Relaxed point defects in Hf7SiO16 (Pc)

Each is one defect in a periodic cell, named by the atoms that it adds and removes. Nearby atoms may have rearranged, and its site needn't be the most stable one. Unless it was free, the lattice is the bulk crystal's, which may come from another functional.

Si in place of one O atom (Hf28O63Si5, charge +4), loosely relaxed in r2SCAN:
96
Lattice="6.434 0 7.3687 0 10.1375 0 -8.4037 0 7.0215" pbc="T T T"
O 0.016 1.199 1.641
O 0.02 6.018 1.942
Hf 1.158 7.689 2.226
O -0.853 8.677 2.221
Si 0.917 2.578 2.304
O -0.702 3.451 2.588
O -2.259 0.908 3.142
O 1.381 9.332 3.328
O -2.299 6.015 3.401
Hf -0.52 0.005 3.617
O 1.349 3.972 3.602
Hf 3.064 5.035 3.628
Hf -0.49 5.186 3.814
O 0.679 1.645 3.867
O -3.073 8.539 3.914
O -3.068 3.332 3.974
O 0.681 6.8 4.339
O -4.207 0.876 5.162
O -4.183 5.773 5.271
O 2.892 0.954 5.376
O -0.358 9.059 5.358
O 3.179 5.75 5.503
Hf 0.636 2.586 5.585
O -0.643 4.11 5.606
Hf 4.266 7.432 5.602
Hf -3.216 7.473 5.577
O -1.222 1.404 5.819
Hf -3.042 2.483 5.794
Hf 4.259 2.49 5.919
Hf -6.92 2.617 5.883
O -1.317 6.764 5.914
Si 0.484 7.553 5.946
O -5.271 8.301 5.907
O -5.069 3.368 6.071
O 2.137 8.195 6.063
O 2.261 3.408 6.377
O -6.619 0.826 6.709
O -6.603 6.137 6.683
O 0.752 6.06 6.931
O -2.956 8.979 6.91
O 4.531 8.986 6.918
Hf -4.862 10.071 6.909
Hf -4.915 5.153 7.093
Hf -1.238 9.911 7.115
Hf 2.74 9.873 7.078
O -2.745 3.86 7.281
O 4.656 3.794 7.422
Hf 2.523 5.19 7.381
Hf -1.334 5.339 7.353
O -7.417 8.403 7.355
Hf 6.241 10.132 7.36
Hf 6.182 5.151 7.501
O -3.479 1.367 7.568
O -3.318 6.439 7.611
O 0.076 8.401 7.573
O 4.061 1.239 7.676
O -7.35 3.473 7.778
O 4.176 6.409 7.758
Si 0.679 1.656 8.244
O 0.098 3.217 8.528
O -4.933 9.227 8.731
O -0.704 0.862 8.75
O -4.806 4.264 8.852
O 2.55 9.015 8.903
O 2.7 4.048 9.026
Hf -3.653 2.679 9.156
O -1.025 6.117 9.18
O 1.91 1.512 9.309
O -5.799 1.886 9.315
Hf 4.058 2.555 9.281
O -5.533 6.677 9.35
Hf -3.628 7.758 9.252
Hf 3.899 7.559 9.422
O 1.923 6.521 9.455
Hf 0.234 7.722 9.51
O -1.839 8.711 9.512
O -1.994 3.719 9.939
Si -0.474 3.209 10.087
O -3.317 1.005 10.315
Hf -5.323 0.248 10.476
O 0.433 9.438 10.57
Hf 2.293 0.057 10.711
O -3.42 6.271 10.715
Hf 2.277 4.935 10.798
Hf -1.516 0.103 10.86
O 0.29 4.396 10.883
O -0.404 1.949 11.127
O -4.194 8.704 11.091
O -4.26 3.409 11.176
Hf -1.607 5.547 11.226
O -0.266 7.021 11.53
O -1.419 9.089 12.51
O -1.731 4.146 12.716
O -2.362 1.438 12.916
O -2.261 6.657 13.013
Si -0.492 7.694 13.153

Si in place of one O atom (Hf28O63Si5, charge +6), loosely relaxed in r2SCAN:
96
Lattice="6.434 0 7.3687 0 10.1375 0 -8.4037 0 7.0215" pbc="T T T"
Hf -0.176 5.067 0.178
Hf -0.135 9.859 0.186
O -0.181 1.214 1.671
O 0.068 5.962 1.981
Hf -2.213 2.644 2.061
Si 0.923 2.411 2.23
O -0.869 8.757 2.221
Hf 1.158 7.658 2.394
O -0.495 3.47 2.708
O -2.401 0.889 3.052
O 1.372 9.435 3.29
O -2.378 6.144 3.361
Hf -0.559 0.123 3.657
Hf 3.119 5.029 3.74
O -3.106 3.359 3.814
O 0.774 1.698 3.863
Hf -0.539 5.328 3.865
O -3.318 8.573 3.876
O 1.314 4.289 4.219
O 0.567 6.964 4.312
O -4.254 0.932 5.163
O -4.192 5.666 5.227
O -0.436 9.093 5.323
O 3.135 0.855 5.417
O -1.093 4.065 5.435
O -1.294 1.387 5.511
Hf 0.481 2.818 5.501
Hf -3.187 7.391 5.527
O 3.298 5.806 5.593
Hf -3.036 2.583 5.744
Hf 4.386 7.501 5.757
O -1.309 6.697 5.93
Si -6.876 7.543 5.865
Si 0.4 7.6 5.925
O -5.287 8.263 5.943
Hf -6.933 2.428 5.999
Hf 4.29 2.476 5.951
O 2.091 8.21 5.978
O -5.072 3.234 6.125
O 2.28 3.307 6.49
O -6.557 5.993 6.685
O -2.853 9.03 6.679
O 0.767 6.118 6.815
O -6.603 0.644 6.867
Hf -4.742 9.99 6.904
O 0.827 1.196 7.041
Hf 2.395 9.882 7.019
Hf -1.228 10.076 6.981
Hf -4.851 5.053 7.107
O 4.379 9.057 7.168
O -2.852 3.924 7.311
Hf -1.133 5.12 7.381
Hf 2.495 5.32 7.389
O -3.124 1.327 7.544
O -7.364 8.19 7.465
O 0.074 8.517 7.52
O 4.715 3.708 7.569
O -3.497 6.561 7.56
O 0.214 3.577 7.666
O -7.32 3.374 7.824
O 4.159 6.448 7.835
O 3.082 1.572 8.022
Si 1.598 2.536 8.001
O -4.761 9.229 8.775
O 2.471 3.857 8.903
O -4.823 4.263 8.935
O 2.291 9.096 8.923
Hf -3.554 2.692 9.134
O -1.041 6.113 9.163
O -5.799 1.857 9.304
O 1.87 6.474 9.303
Hf -3.568 7.637 9.282
Hf 3.801 7.751 9.375
O -1.827 8.786 9.406
O 0.947 1.923 9.497
Hf 0.163 7.789 9.464
O -5.501 6.76 9.626
O -1.684 3.365 9.69
O -3.294 1.048 10.311
Si -0.268 2.769 10.252
Hf -5.254 0.235 10.487
O 0.235 9.471 10.606
Hf 2.105 0.124 10.712
Hf 2.209 4.997 10.733
O -3.311 6.162 10.715
O 0.336 4.157 10.877
Hf -1.799 9.993 11.074
O -4.125 3.412 11.232
Hf -1.52 5.39 11.227
O -3.866 8.788 11.204
O -0.651 1.68 11.406
O -0.258 6.929 11.546
O -1.716 3.985 12.743
O -1.532 8.88 12.706
O -2.247 6.502 13.06
O -2.513 1.266 13.248

Si in place of one O atom (Hf28O63Si5, charge -2), loosely relaxed in r2SCAN:
96
Lattice="6.434 0 7.3687 0 10.1375 0 -8.4037 0 7.0215" pbc="T T T"
Hf -0.052 4.959 0.091
Hf -0.085 9.995 0.18
O -0.014 1.157 1.757
O -0.17 6.062 1.811
O -0.937 8.756 2.252
Si 0.882 2.588 2.374
O -0.791 3.478 2.386
Hf 1.038 7.607 2.373
O -2.383 0.911 3.09
O 1.344 4.124 3.185
O 1.256 9.369 3.318
Hf -4.185 5.041 3.502
O -2.286 6.163 3.537
Hf 3.005 0.083 3.56
Hf -0.623 0.166 3.72
Hf 3.149 4.885 3.743
Hf -0.53 5.131 3.675
O 0.541 1.853 3.98
O -3.047 3.421 4.039
O -3.125 8.648 4.019
O 0.545 6.805 4.291
O -4.315 0.964 5.219
O -4.304 5.981 5.227
O -0.415 9.034 5.312
O 2.934 0.955 5.373
O -0.581 4.078 5.361
O 3.241 5.999 5.387
O 2.48 3.568 5.547
O -1.378 1.345 5.602
Hf -3.04 7.466 5.652
Hf 4.334 2.403 5.827
Hf -6.777 2.461 5.885
Hf -3.007 2.611 5.949
Hf 0.673 2.582 5.915
Hf 4.339 7.568 5.92
O -5.446 8.288 5.883
O -5.055 3.437 6.018
Si 0.436 7.637 5.956
O 2.033 8.43 6.005
O -1.236 6.792 6.074
O -2.806 4.456 6.748
O -6.59 0.708 6.847
O -6.577 6.036 6.765
O 0.977 6.25 6.813
O -2.865 9.171 6.766
Hf -4.812 9.915 6.893
O 0.797 0.922 7.046
O 4.622 4.05 7.051
Hf 2.59 5.033 7.122
Hf -4.759 5.175 7.089
O 4.483 9.262 7.051
Hf 2.513 10.019 7.144
Hf -1.077 10.092 7.149
Hf -0.795 5.088 7.268
O -3.842 1.523 7.546
O 0.938 3.891 7.468
O -7.386 8.301 7.494
O -3.652 6.813 7.602
O 0.04 8.426 7.627
O 3.613 1.651 7.684
O -7.323 3.298 7.747
O 3.735 6.725 7.767
Si -1.416 2.993 8.642
O -4.833 9.255 8.81
O -4.687 4.224 8.85
O -1.237 0.353 9.02
O 2.482 9.204 8.982
O 2.932 4.376 9.054
O -0.876 6.059 9.059
Hf -3.814 2.472 9.299
Hf 3.842 2.626 9.425
Hf -3.715 7.606 9.438
O -5.899 1.815 9.515
Hf 3.761 7.67 9.521
O -5.632 6.637 9.607
Hf 0.092 7.747 9.561
O 1.72 1.852 9.767
O 1.829 6.747 9.809
O -1.936 8.335 9.904
Si 0.245 2.546 10.013
O -3.456 0.957 10.629
O -3.287 5.979 10.578
O 0.495 4.053 10.714
O 0.368 9.348 10.746
Hf 2.152 0.099 10.827
Hf -1.51 5.111 10.825
Hf -1.636 10.11 10.937
O -3.775 3.502 11.154
O -4.28 8.596 11.23
O -0.376 1.675 11.329
O -0.457 6.722 11.576
O -1.457 4.069 12.633
O -1.556 8.921 12.636
O -2.351 1.389 13.155
Si -0.601 7.502 13.184
O -2.317 6.642 13.315

Si in place of one O atom (Hf28O63Si5, charge -4), loosely relaxed in r2SCAN:
96
Lattice="6.434 0 7.3687 0 10.1375 0 -8.4037 0 7.0215" pbc="T T T"
Hf -0.031 4.909 0.083
Hf -0.081 10.022 0.124
O -0.008 1.141 1.737
O -0.195 6.077 1.77
O -0.759 3.489 2.262
O -0.967 8.725 2.329
Si 0.896 2.582 2.36
Hf 0.997 7.611 2.381
O -2.376 0.909 3.12
O 1.345 4.134 3.116
O 1.252 9.379 3.321
Hf 3.002 0.105 3.537
Hf -4.142 4.983 3.551
Hf -0.572 5.109 3.599
O -2.295 6.228 3.621
Hf -0.622 0.153 3.748
Hf 3.115 4.896 3.747
O 0.465 1.887 3.965
O -3.186 8.651 4.047
O -2.885 3.472 4.077
O 0.526 6.794 4.28
O -4.276 0.948 5.24
O -4.358 6.018 5.206
O -0.369 4.243 5.3
O -0.378 9.015 5.34
O 2.883 0.929 5.376
O 3.217 6.006 5.392
O 2.487 3.551 5.51
Hf -2.989 7.414 5.629
O -1.347 1.282 5.654
Hf 4.307 2.382 5.755
Hf -6.695 2.458 5.862
Hf 4.345 7.558 5.91
O -5.539 8.301 5.852
Hf 0.534 2.557 5.969
O -4.978 3.458 5.981
Si 0.448 7.596 5.986
O 2.028 8.406 6.043
O -1.187 6.835 6.14
Hf -2.915 2.608 6.171
O -2.745 4.612 6.67
O -2.852 9.146 6.74
O -6.586 0.688 6.8
O -6.576 6.025 6.769
O 1.006 6.22 6.842
Hf -4.801 9.871 6.863
O 4.639 4.049 6.989
O 4.489 9.265 7.031
O 0.787 0.897 7.149
Hf 2.611 4.992 7.117
Hf -4.74 5.185 7.077
Hf 2.509 10.015 7.147
Hf -0.771 5.027 7.234
Hf -1.046 9.99 7.19
O 1 3.833 7.511
O -7.438 8.315 7.499
O -3.967 1.491 7.582
O -3.713 6.87 7.578
O 3.661 1.655 7.663
O -7.263 3.263 7.714
O 0.067 8.394 7.73
O 3.725 6.734 7.769
Si -1.436 2.994 8.639
O -4.833 9.269 8.806
O -4.653 4.255 8.855
O -1.418 0.463 8.981
O -1.035 6.04 9.045
O 2.563 9.259 9
O 3.008 4.389 9.078
Hf -3.75 2.506 9.294
Hf 3.868 2.6 9.431
Hf -3.726 7.614 9.444
O -5.917 1.832 9.545
Hf 3.72 7.671 9.53
O -5.663 6.65 9.609
Hf 0.007 7.598 9.699
O 1.784 1.898 9.771
O 1.823 6.713 9.831
O -1.977 8.408 9.899
Si 0.28 2.578 9.96
O -3.323 6.033 10.612
O 0.338 9.368 10.648
O -3.496 1.002 10.73
O 0.499 4.077 10.676
Hf -1.669 4.886 10.719
Hf 2.126 0.119 10.842
Hf -1.633 0.039 10.929
O -3.695 3.621 11.175
O -4.33 8.59 11.227
O -0.259 1.656 11.304
O -0.515 6.704 11.563
O -1.398 4.047 12.631
O -1.607 8.918 12.601
O -2.317 1.407 13.095
Si -0.652 7.469 13.152
O -2.319 6.632 13.344

Si in place of one O atom (Hf28O63Si5, charge +3, atomic moments summing to 0.6 μB), loosely relaxed in r2SCAN:
96
Lattice="6.434 0 7.3687 0 10.1375 0 -8.4037 0 7.0215" pbc="T T T"
O 0.034 1.229 1.633
O -0.001 6.006 1.985
Hf 1.112 7.698 2.236
Si 0.942 2.605 2.314
O -0.877 8.637 2.344
O -0.695 3.434 2.651
O -2.283 0.862 3.038
O -2.318 5.995 3.412
O 1.366 9.311 3.364
Hf 3.02 0.302 3.466
O 1.37 3.991 3.568
Hf 3.06 5.095 3.625
Hf -0.53 0.035 3.693
O 0.79 1.587 3.834
Hf -0.491 5.19 3.9
O -3.181 8.537 3.919
O -3.102 3.287 3.973
O 0.78 6.748 4.361
O -4.206 0.888 5.117
O -4.206 5.788 5.278
O -0.407 8.9 5.328
O 2.956 1.003 5.397
O 3.216 5.781 5.523
O -1.268 1.23 5.61
Hf 0.749 2.54 5.583
O -0.643 3.992 5.612
Hf -3.152 7.438 5.574
Hf 4.218 7.527 5.637
Hf -2.983 2.456 5.798
O -1.326 6.552 5.812
Hf 4.333 2.543 5.883
Hf -6.882 2.665 5.902
O -5.311 8.293 5.942
Si 0.56 7.53 5.959
O -5.039 3.404 6.13
O 2.141 8.246 6.124
O 2.339 3.42 6.361
O -6.602 0.86 6.693
O -6.659 6.137 6.678
O 0.79 6.009 6.905
O -2.94 8.964 6.892
Hf -4.854 10.073 6.87
O 4.516 9.007 6.987
Hf -4.934 5.224 7.122
Hf -1.178 9.877 7.074
Hf 2.7 10.021 7.197
Hf 6.213 0.052 7.335
O -2.675 3.805 7.33
Hf 2.564 5.17 7.403
Hf -1.282 5.27 7.376
O -7.479 8.417 7.372
O -3.477 1.367 7.534
O 4.665 3.815 7.457
Hf 6.168 5.202 7.514
O 4.194 1.259 7.642
O -3.292 6.45 7.61
O -0.016 8.254 7.563
O -7.355 3.506 7.787
O 4.189 6.404 7.797
Si 0.571 1.763 8.085
O -0.766 0.93 8.674
O 0.144 3.305 8.665
O -4.939 9.294 8.725
O -4.769 4.309 8.857
O 2.489 8.93 8.911
O 1.93 1.338 8.967
O 2.706 4.009 9.047
Hf -3.653 2.689 9.132
O -1.007 6.079 9.208
Hf -3.649 7.807 9.237
O -5.761 1.932 9.275
Hf 4.114 2.564 9.261
O -5.549 6.698 9.268
Hf 3.884 7.552 9.448
O 1.898 6.465 9.464
Hf 0.225 7.706 9.531
O -1.852 8.715 9.535
O -2 3.704 10.007
Si -0.472 3.231 10.169
O -3.333 1.027 10.312
O 0.4 9.463 10.543
Hf 2.257 0.077 10.653
O -3.439 6.308 10.681
Hf 2.263 4.913 10.82
Hf -1.532 0.132 10.864
O 0.264 4.399 11.027
O -0.337 1.929 11.135
O -4.241 8.736 11.083
O -4.279 3.454 11.159
Hf -1.654 5.566 11.242
O -0.303 7.043 11.538
O -1.443 9.113 12.514
O -1.803 4.137 12.735
O -2.319 1.449 12.848
O -2.303 6.686 13.008
Si -0.528 7.717 13.162

Si in place of one O atom (Hf28O63Si5, charge +1, atomic moments summing to 0.6 μB), loosely relaxed in r2SCAN:
96
Lattice="6.434 0 7.3687 0 10.1375 0 -8.4037 0 7.0215" pbc="T T T"
Hf -0.172 5.141 0.177
O -0.048 1.362 1.76
Hf -2.213 2.608 1.915
O -0.132 6.245 1.938
Hf -2.337 7.514 2.103
Hf 1.173 7.787 2.304
O -0.825 8.873 2.251
Si 0.963 2.721 2.398
O -0.656 3.658 2.522
O -2.339 0.947 3.126
O 1.416 4.172 3.395
O 1.344 9.48 3.382
O -2.302 6.002 3.477
Hf -0.543 0.177 3.78
O -3 3.316 3.945
Hf -0.451 5.246 3.89
O -3.125 8.517 3.902
O 0.569 1.876 4.052
O 0.678 6.896 4.319
O -4.32 0.781 5.058
O -4.257 5.742 5.185
O 2.957 0.914 5.37
O -0.416 9.024 5.4
O -0.616 4.071 5.535
O 3.248 5.804 5.477
Hf -3.152 7.374 5.53
Hf 4.339 7.487 5.646
Hf -3.14 2.346 5.698
O -1.34 1.282 5.825
Hf 4.243 2.47 5.912
O -5.108 3.303 5.933
O -1.291 6.617 5.894
O -5.355 8.22 5.856
Hf 0.595 2.534 5.984
Si 0.481 7.556 5.964
O 2.117 8.208 6.069
O 2.337 3.449 6.236
O -6.601 6.092 6.722
O -6.647 0.792 6.813
O 0.818 6.03 6.85
O -2.972 8.952 6.811
Hf -4.9 9.952 6.808
Hf -4.912 5.059 7.005
O 4.578 9.006 6.951
O -2.815 3.819 7.126
Hf 2.667 9.888 7.147
Hf 2.564 5.193 7.348
Hf -1.237 9.863 7.267
O 4.734 3.806 7.361
Hf -1.191 5.07 7.354
O -7.432 8.39 7.384
O -3.606 1.338 7.534
O -3.474 6.464 7.547
Hf 6.215 10.127 7.51
O 0.014 8.25 7.583
O 4.041 1.274 7.736
O 4.162 6.428 7.743
O -7.277 3.518 7.773
O 0.005 3.53 8.055
Si 0.941 1.147 8.273
O -4.974 9.197 8.715
O -0.812 1.165 8.805
O -4.707 4.281 8.823
O 2.706 8.832 8.908
O 2.819 4.026 8.968
Hf -3.572 2.673 9.105
O -1.068 6.115 9.102
Hf -3.621 7.72 9.189
O -1.879 8.838 9.321
O -5.843 1.93 9.442
O 1.927 6.419 9.425
O -5.549 6.728 9.463
Hf 0.266 7.591 9.492
O 1.299 2.006 9.701
Si -0.258 2.873 9.749
O -1.849 3.574 9.734
O -3.321 1.015 10.305
Hf 2.248 0.021 10.482
Hf -5.266 0.254 10.47
O 0.384 9.377 10.476
O 0.307 4.232 10.645
Hf -5.225 5.046 10.642
O -3.319 6.236 10.638
Hf 2.238 4.833 10.749
Hf -1.552 0.074 10.867
Hf -1.546 5.339 11.076
O -4.114 8.697 11.075
O -0.616 1.889 11.207
O -4.105 3.432 11.164
O -0.312 6.902 11.475
O -1.431 9.037 12.492
O -1.653 4.143 12.704
O -2.404 1.398 13.034
O -2.219 6.656 13.051
Si -0.567 7.611 13.138
Hf -0.534 2.526 13.179

Si in place of one O atom (Hf28O63Si5, charge +5, atomic moments summing to 0.5 μB), loosely relaxed in r2SCAN:
96
Lattice="6.434 0 7.3687 0 10.1375 0 -8.4037 0 7.0215" pbc="T T T"
Hf -0.079 4.998 0.207
O -0.222 1.224 1.573
O 0.068 5.99 1.982
Si 0.906 2.377 2.144
Hf -2.178 2.672 2.059
O -0.874 8.741 2.2
Hf 1.169 7.664 2.356
O -0.453 3.528 2.597
O -2.38 0.941 3.077
O 1.331 9.424 3.304
O -2.35 6.122 3.358
Hf -0.604 0.042 3.677
O 0.623 1.694 3.805
Hf 3.094 5.005 3.75
O -3.006 3.409 3.863
Hf -0.512 5.321 3.897
O -3.225 8.625 3.899
O 1.313 4.234 4.203
O 0.577 6.958 4.327
O -4.297 0.937 5.154
O -4.16 5.714 5.255
O 3.051 0.907 5.376
O -0.432 9.108 5.377
Hf 0.484 2.707 5.488
Hf -3.209 7.469 5.533
O -1.306 1.391 5.637
O -0.965 4.073 5.555
O 3.25 5.812 5.595
Hf -3.053 2.535 5.745
Hf 4.437 7.449 5.747
Hf -6.855 2.447 5.784
Si -6.896 7.513 5.831
O -1.33 6.719 5.904
O -5.276 8.233 5.936
Hf 4.294 2.445 5.984
O -5.048 3.306 6.041
Si 0.366 7.615 5.959
O 2.033 8.198 6.046
O 2.101 3.397 6.589
O -6.515 5.996 6.723
O -6.613 0.69 6.761
O -2.884 9.025 6.784
O 0.698 6.092 6.875
Hf -4.782 9.993 6.915
O 4.421 9.128 7.041
Hf 2.451 9.868 7.002
O 0.894 1.208 7.071
Hf -4.82 5.044 7.125
Hf -1.253 10.109 7.158
O -2.847 3.863 7.309
Hf -1.298 5.241 7.394
Hf 2.474 5.386 7.424
O -7.363 8.229 7.427
O -3.309 1.326 7.541
O 4.73 3.754 7.518
Hf 6.313 9.889 7.451
O -3.332 6.445 7.622
O 0.01 8.482 7.584
O -7.271 3.326 7.733
O 4.104 6.554 7.801
O 3.223 1.633 7.907
Si 1.667 2.51 8.051
O 0.105 3.402 8.204
O -4.846 9.173 8.762
O 2.556 3.903 8.922
O -4.827 4.218 8.942
O 2.369 9.133 8.918
Hf -3.542 2.677 9.157
O -1.041 6.114 9.185
O -5.869 1.811 9.311
Hf -3.593 7.636 9.325
O 1.872 6.489 9.36
Hf 3.81 7.723 9.431
Hf 0.152 7.76 9.508
O -1.855 8.724 9.488
O 1.258 1.855 9.587
O -5.515 6.693 9.558
O -1.83 3.553 9.83
Si -0.257 2.821 9.862
O -3.349 1.014 10.303
Hf -5.273 0.195 10.486
O 0.289 9.439 10.629
Hf 2.097 0.187 10.671
O 0.357 4.124 10.785
Hf 2.197 4.971 10.778
O -3.324 6.175 10.778
Hf -1.711 10.115 11.001
O -0.616 1.763 11.197
Hf -1.515 5.314 11.174
O -4.033 8.716 11.181
O -4.197 3.39 11.283
O -0.232 6.865 11.549
O -1.52 8.877 12.613
O -1.673 3.989 12.729
O -2.48 1.269 13.075
O -2.191 6.497 13.114

Si in place of one O atom (Hf28O63Si5, charge -1, atomic moments summing to 0.7 μB), loosely relaxed in r2SCAN:
96
Lattice="6.434 0 7.3687 0 10.1375 0 -8.4037 0 7.0215" pbc="T T T"
Hf -0.063 4.942 0.146
Hf -0.093 10.002 0.167
O 0 1.156 1.75
O -0.211 6.051 1.851
O -0.946 8.745 2.264
Si 0.891 2.602 2.373
O -0.766 3.478 2.358
Hf 0.975 7.607 2.399
O -2.375 0.907 3.062
O 1.331 4.142 3.207
O 1.262 9.366 3.344
Hf 2.987 0.153 3.531
Hf -4.182 5.025 3.505
O -2.298 6.186 3.562
Hf -0.629 0.153 3.72
Hf 3.096 4.965 3.749
Hf -0.585 5.08 3.723
O 0.561 1.84 3.964
O -2.958 3.47 4.035
O -3.153 8.641 4.009
O 0.535 6.736 4.323
O -4.278 0.961 5.195
O -4.28 5.996 5.223
O -0.481 8.923 5.314
O 2.861 0.998 5.364
O -0.576 3.976 5.402
O 3.139 6.019 5.415
O -1.361 1.227 5.527
O 2.506 3.566 5.552
Hf -2.992 7.458 5.635
Hf 4.362 2.395 5.744
Hf 4.372 7.511 5.814
Hf -6.742 2.455 5.904
Hf 0.752 2.506 5.915
Hf -2.953 2.58 5.905
O -5.022 3.46 5.938
O -5.457 8.323 5.876
Si 0.417 7.552 5.977
O 1.98 8.38 6.025
O -1.242 6.644 6.112
O -2.79 4.377 6.832
O -6.566 6.049 6.781
O -2.86 9.156 6.771
O -6.581 0.699 6.852
O 0.925 6.177 6.884
Hf -4.781 9.953 6.867
O 4.637 4.023 7.043
Hf -4.759 5.181 7.05
O 4.515 9.208 6.984
O 0.816 0.84 7.061
Hf 2.588 5.013 7.144
Hf -1.056 10.028 7.095
Hf 2.571 9.963 7.1
Hf -0.825 4.953 7.323
O -3.854 1.606 7.538
O 0.926 3.817 7.511
O -7.415 8.291 7.494
O 3.679 1.621 7.633
O -3.662 6.82 7.595
O 3.76 6.704 7.738
O -0.024 8.36 7.668
O -7.279 3.307 7.757
Si -1.323 2.454 8.588
O -4.799 9.342 8.804
O -1.412 0.646 8.932
O -4.667 4.366 8.876
O 2.541 9.219 8.958
O 2.953 4.37 9.063
O -1.019 5.939 9.118
Hf -3.813 2.608 9.293
Hf 3.875 2.603 9.369
Hf -3.742 7.683 9.401
O -5.866 1.888 9.506
Hf 3.757 7.644 9.489
O -5.646 6.73 9.647
Hf 0.021 7.647 9.597
O 1.8 1.91 9.813
O 1.812 6.73 9.794
O -1.943 8.478 9.797
Si 0.321 2.587 10.04
O 0.316 9.398 10.586
O -3.483 1.142 10.729
O 0.444 4.113 10.664
Hf 2.155 0.079 10.79
O -3.334 6.234 10.778
Hf -1.66 0.011 10.965
Hf -1.648 5.157 10.989
O -3.678 3.703 11.162
O -4.24 8.73 11.227
O -0.34 1.688 11.329
O -0.477 6.752 11.581
O -1.537 8.933 12.608
O -1.427 4.054 12.686
O -2.317 1.381 13.128
Si -0.589 7.523 13.216
O -2.296 6.596 13.301

Si in place of one O atom (Hf28O63Si5, charge -3, atomic moments summing to 0.7 μB), loosely relaxed in r2SCAN:
96
Lattice="6.434 0 7.3687 0 10.1375 0 -8.4037 0 7.0215" pbc="T T T"
Hf -0.04 4.933 0.079
Hf -0.079 10.017 0.15
O -0.013 1.144 1.745
O -0.195 6.059 1.796
O -0.773 3.474 2.338
O -0.958 8.728 2.301
Si 0.888 2.586 2.363
Hf 0.999 7.605 2.372
O -2.38 0.903 3.103
O 1.352 4.134 3.15
O 1.248 9.365 3.325
Hf -4.167 4.998 3.535
Hf 2.977 0.113 3.555
O -2.284 6.186 3.604
Hf -0.63 0.15 3.741
Hf 3.144 4.913 3.736
Hf -0.532 5.115 3.654
O 0.509 1.856 3.962
O -3.159 8.64 4.038
O -2.983 3.424 4.065
O 0.547 6.783 4.294
O -4.294 0.956 5.223
O -4.335 6.004 5.217
O -0.475 4.098 5.33
O -0.403 9.01 5.337
O 2.818 0.987 5.382
O 3.23 6.021 5.386
O 2.514 3.577 5.496
O -1.358 1.298 5.627
Hf -2.994 7.424 5.637
Hf 4.329 2.377 5.751
Hf -6.729 2.461 5.876
Hf 0.682 2.536 5.925
Hf 4.354 7.575 5.904
O -5.51 8.306 5.853
Hf -2.955 2.612 6.047
O -5.01 3.455 5.997
Si 0.443 7.615 5.996
O 2.023 8.423 6.039
O -1.193 6.793 6.115
O -2.76 4.536 6.699
O -2.859 9.149 6.743
O -6.582 0.698 6.826
O -6.573 6.034 6.766
O 1.005 6.23 6.842
Hf -4.801 9.893 6.867
O 4.64 4.045 6.999
O 4.487 9.287 7.016
O 0.779 0.903 7.138
Hf 2.629 5.014 7.114
Hf -4.748 5.186 7.084
Hf -0.754 5.036 7.246
Hf -1.069 10.035 7.183
Hf 2.511 10.016 7.161
O 1.006 3.845 7.472
O -7.416 8.311 7.499
O -3.901 1.52 7.554
O -3.688 6.851 7.584
O 3.642 1.663 7.655
O -7.292 3.282 7.733
O 0.038 8.406 7.707
O 3.742 6.739 7.761
Si -1.419 2.992 8.636
O -4.818 9.307 8.815
O -4.652 4.234 8.851
O -1.473 0.447 8.993
O -0.982 6.025 9.042
O 2.554 9.23 8.995
O 2.99 4.388 9.071
Hf -3.761 2.485 9.304
Hf 3.858 2.605 9.424
Hf -3.729 7.635 9.433
O -5.905 1.833 9.524
Hf 3.741 7.649 9.535
O -5.652 6.654 9.591
Hf 0.023 7.623 9.673
O 1.758 1.868 9.771
O 1.828 6.722 9.826
O -1.963 8.38 9.903
Si 0.265 2.558 9.985
O -3.317 6.044 10.591
O 0.334 9.38 10.645
O 0.495 4.064 10.682
Hf -1.645 4.933 10.747
Hf 2.14 0.097 10.831
O -3.508 1.037 10.79
Hf -1.644 0.012 10.934
O -3.669 3.624 11.161
O -4.317 8.619 11.225
O -0.32 1.663 11.317
O -0.499 6.706 11.558
O -1.409 4.062 12.638
O -1.592 8.918 12.61
O -2.319 1.417 13.145
Si -0.634 7.478 13.154
O -2.314 6.643 13.333
